Computed properties of CaCr2S4 (P2/m)

CaCr2S4 was derived from CaCr2Se4 (P2/m; itself a constructed crystal) by replacing Se by S.

Method
We optimised the atoms and lattice with plane-wave r2SCAN in VASP, keeping the symmetry. We then ran the hybrid HSE06 (VASP) on the result. For comparison we relaxed it with PBEsol (VASP).

Computing times, on virtual CPUs of a shared Intel Xeon server
Method | k-points | One run
r2SCAN (VASP) | 4×7×4 | not given
r2SCAN (GPAW) | 4×7×4 | 2.8 min on 6 CPUs
PBEsol (VASP) | 4×7×4 | not given
MGGAC (VASP) | 4×7×4 | not given
PBEsol0 (VASP) | 3×4×2 | not given
HSE06 (VASP) | 3×4×2 | not given
PBEsol+DMFT (w2dynamics) | 10×6×6 | not given
One run is the wall time to compute the 7-atom cell from scratch, at fixed geometry with those k-points, plus any analysis of its bands, orbitals and charges, which differs between methods. DMFT's k-points and times are for primitive cells, which can have fewer atoms, and one run covers its bands and all the iterations of its loop.

The formation energy's elemental references include the S8 molecule. Bulk CaCr2S4 was computed with parallel spins. At its relaxed geometry under PBEsol, the lower of two antiparallel starts ends within 15 meV per magnetic atom, so the true order is left open.

Properties
Property | r2SCAN | HSE06 | PBEsol
Band gap (eV) | 1.21 | 1.88 | 0.16
Formation energy (eV/atom) | −1.417 | n/a | −1.094
Spin moment per atom (μB) | 0.86 | 0.86 | 0.86
Volume per atom (Å³) | 19.88 | n/a | 19.07

In r2SCAN the valence edge is mainly S p and Cr d; the conduction edge is mainly Cr d. The hybrid PBEsol0 in the program VASP disagrees on the band gap, giving 2.50 eV. Dynamical mean-field theory (PBEsol+DMFT in w2dynamics; U = 4.5 eV and J = 0.7 eV on Cr d; a static U of 3 eV on S p) describes the paramagnet at 600 K. Such results depend on U and J, and a gap is typically 0.6 eV off. The paramagnet is an insulator, whose states are 63% Cr d just below the gap and 57% just above. It has a gap of about 1.3 eV and unscreened d moments of up to 3.1 μB.

Stability
At 0 K, the machine-learned potential MACE-MPA-0 finds no imaginary vibration in a supercell of 56 atoms.

Structure
The crystal is monoclinic (P2/m). Its primitive cell in extended XYZ format, in Å:
7
Lattice="6.0612 0 -0.0006 0 3.6052 0 -2.0042 0 6.3676" pbc="T T T"
Ca 0 0 0
Cr -1.002 1.803 3.184
Cr 2.028 0 3.183
S 0.013 0 4.474
S 4.044 0 1.893
S 1.04 1.803 1.875
S 3.017 1.803 4.492

Ca has 6 S at 2.77 to 2.80 Å; Cr has 6 S at 2.39 to 2.44 Å.